Relaxed point defects in Ag3AsO4 (P-43n)

Each is one defect in a periodic cell, named by the atoms that it adds and removes. Nearby atoms may have rearranged, and its site needn't be the most stable one. Unless it was free, the lattice is the bulk crystal's, which may come from another functional.

Pd in place of one Ag atom (Ag23As8O32Pd, charge +3), loosely relaxed in r2SCAN:
64
Lattice="6.139 -6.139 -6.139 6.139 6.139 -6.139 6.139 -6.139 6.139" pbc="T T T"
O 11.503 -0.507 -11.024
Ag 12.325 -1.799 -9.17
As 9.164 -2.901 -9.145
O 10.344 -2.081 -8.21
O 8.136 -3.835 -8.087
Ag 9.296 0.095 -7.616
O 11.372 0.88 -7.261
O 7.505 -1.171 -6.863
As 6.275 -5.977 -6.156
Pd 7.76 -3.081 -6.15
Ag 13.608 -3.07 -6.153
Ag 10.688 -3.071 -6.146
As 6.268 -0.175 -6.119
Ag 7.115 3.055 -6.123
O 7.551 -4.998 -5.455
O 13.464 -5.157 -5.312
O 7.096 1.023 -5.197
O 5.279 -1.11 -5.093
O 11.325 -0.968 -5.129
O 11.404 -7.016 -5.017
Ag 15.48 -6.071 -4.933
Ag 9.324 -6.263 -4.758
Ag 9.212 -0.04 -4.669
O 8.101 -2.336 -4.216
O 10.129 2.139 -4.198
O 10.343 -4.061 -4.09
O 4.22 -3.896 -4.048
O 14.353 -7.906 -3.851
O 8.222 -8.107 -3.839
As 9.148 -3.255 -3.165
Ag 6.146 -4.4 -3.086
Ag 12.318 -4.35 -3.11
Ag 6.113 1.456 -3.101
Ag 12.293 -7.864 -3.039
Ag 12.237 -1.459 -3.041
Ag 6.111 -1.401 -3.023
O 8.212 -4.391 -2.306
O 14.349 -4.148 -2.269
O 10.365 -8.375 -2.056
O 9.95 -2.199 -2.064
O 8.327 1.992 -2.061
O 3.953 -2.084 -1.948
Ag 9.24 -0.061 -1.781
Ag 3.044 0.076 -1.559
Ag 9.33 -6.212 -1.243
O 11.493 -5.591 -1.217
O 11.432 -11.165 -1.035
O 7.068 -1.122 -0.994
O 5.21 0.97 -1.016
O 13.191 -1.072 -0.929
O 7.302 -7.12 -0.831
Ag 10.414 -9.219 0.014
As 6.176 -6.13 0
Ag 7.152 -3.071 0.001
Ag 10.159 -3.07 -0.017
Ag 4.078 -3.038 -0.002
As 6.2 -0.005 -0.009
O 7.051 -5.022 0.99
Ag 9.228 -6.087 1.708
O 8.3 -8.146 2.047
O 9.976 -3.944 2.031
Ag 6.104 -4.741 3.029
As 9.219 -9.17 3.058
As 3.1 -3.092 3.091

Pd in place of one Ag atom (Ag23As8O32Pd, charge +1), loosely relaxed in r2SCAN:
64
Lattice="6.139 -6.139 -6.139 6.139 6.139 -6.139 6.139 -6.139 6.139" pbc="T T T"
Ag 12.151 -1.483 -9.222
As 9.031 -3.086 -8.995
O 8.269 2.03 -8.236
O 10.042 -2.024 -8.102
Ag 9.225 0.048 -8.001
O 13.276 -1.103 -7.152
O 11.326 -5.301 -6.897
O 7.226 -1.084 -6.813
As 12.291 -0.03 -6.252
Ag 10.716 -3.142 -6.158
Ag 7.835 3.13 -6.168
Ag 13.624 -3.102 -6.083
Pd 7.512 -3.037 -6.098
As 12.388 -6.24 -5.938
As 6.243 0.025 -5.896
O 7.207 -4.986 -5.385
O 11.193 -0.952 -5.306
O 5.338 5.175 -5.293
O 13.423 -5.163 -5.085
O 7.283 1.029 -4.988
O 5.185 -0.842 -4.887
Ag 9.297 0.08 -4.941
O 11.491 -7.168 -4.821
Ag 15.501 -6.185 -4.818
Ag 9.251 -6.243 -4.578
O 10.129 -4.155 -4.122
O 7.801 -2.482 -4.145
O 8.157 -8.156 -4.019
O 3.787 1.664 -3.251
Ag 6.183 -4.699 -3.232
As 9.094 -3.16 -3.199
Ag 12.217 -1.777 -3.181
As 9.181 -9.163 -3.077
As 3.101 -3.062 -3.065
Ag 12.256 -4.671 -3.043
Ag 6.035 1.745 -2.904
Ag 12.408 -7.57 -2.814
Ag 6.189 -1.215 -2.848
O 10.046 -1.949 -2.463
O 8.181 2.074 -2.151
O 10.136 -8.22 -2.003
O 8.328 -4.113 -2
O 4.131 -2.176 -2.038
Ag 9.05 0.007 -1.962
O 13.753 -9.674 -1.935
Ag 9.298 -6.145 -1.623
Ag 3.185 0.001 -1.391
O 5.305 -5.124 -1.159
O 11.259 0.947 -1.155
O 11.474 -5.133 -0.836
O 7.17 -1.124 -0.808
Ag 11.088 -3.013 -0.1
Ag 10.453 -9.179 -0.012
Ag 8.221 -3.217 0.006
Ag 4.578 -3.043 0.003
O 7.131 -5.251 0.956
Ag 9.199 -6.159 1.277
O 8.454 -2.234 1.93
O 10.191 -10.127 1.987
O 4.078 -3.901 2.04
O 8.194 -8.17 2.205
Ag 6.064 -4.938 2.916
O 7.265 -7.042 5.001
As 6.222 -6.062 5.929

One O vacancy (Ag24As8O31), relaxed in r2SCAN:
63
Lattice="6.139 -6.139 -6.139 6.139 6.139 -6.139 6.139 6.139 6.139" pbc="T T T"
O 10.198 1.975 -10.153
Ag 12.206 1.8 -9.272
O 10.145 -2.123 -8.254
O 14.17 2.084 -8.336
O 10.163 4.006 -8.262
Ag 9.145 -0.034 -7.473
O 11.16 0.901 -7.033
Ag 7.939 -3.133 -6.211
Ag 10.944 3.006 -6.173
Ag 14.016 3.025 -6.208
Ag 7.763 3.083 -6.222
O 7.097 0.975 -5.203
O 13.214 0.958 -5.164
O 11.384 5.021 -5.238
O 5.233 5.126 -5.172
O 13.253 7.075 -5.181
Ag 15.361 6.056 -4.515
Ag 9.164 -0.069 -4.401
Ag 9.145 6.067 -4.339
O 8.223 -2.197 -4.247
O 14.365 3.97 -4.15
O 8.265 4.059 -4.164
O 10.109 1.989 -4.052
O 10.081 8.031 -4.055
Ag 6.1 -1.231 -3.119
Ag 12.195 1.624 -3.056
Ag 6.079 1.834 -3.11
As 15.303 3.036 -3.079
As 9.175 3.06 -3.115
Ag 12.244 4.805 -3.134
Ag 6.077 4.931 -3.097
Ag 12.209 7.877 -3.114
As 15.338 9.163 -3.103
O 8.104 2.142 -2.152
O 14.267 8.226 -2.169
O 14.253 2.126 -2.08
O 10.155 4.024 -2.133
Ag 9.289 -0.01 -1.305
Ag 3.042 -0.062 -1.208
Ag 9.159 6.1 -1.231
O 7.155 -0.909 -1.127
O 7.063 5.196 -1.069
O 13.179 5.245 -1.118
O 5.07 0.924 -0.943
O 11.265 0.967 -0.906
O 11.151 7.155 -0.909
Ag 7.973 3.029 -0.06
Ag 11.07 3.042 -0.062
As 6.162 -0.036 -0.043
Ag 4.908 3.02 -0.039
As 6.103 6.096 0.023
As 12.235 6.162 -0.036
Ag 10.973 9.289 -0.01
As 0.146 0.146 0.146
O 11.335 5.07 0.924
O 5.23 5.012 1.016
Ag 9.168 6.079 1.834
O 8.281 3.987 1.965
O 10.126 8.104 2.142
As 2.987 2.987 2.987
Ag 6.129 4.834 3.15
O 3.957 3.957 3.957
O 7.106 5.233 5.126
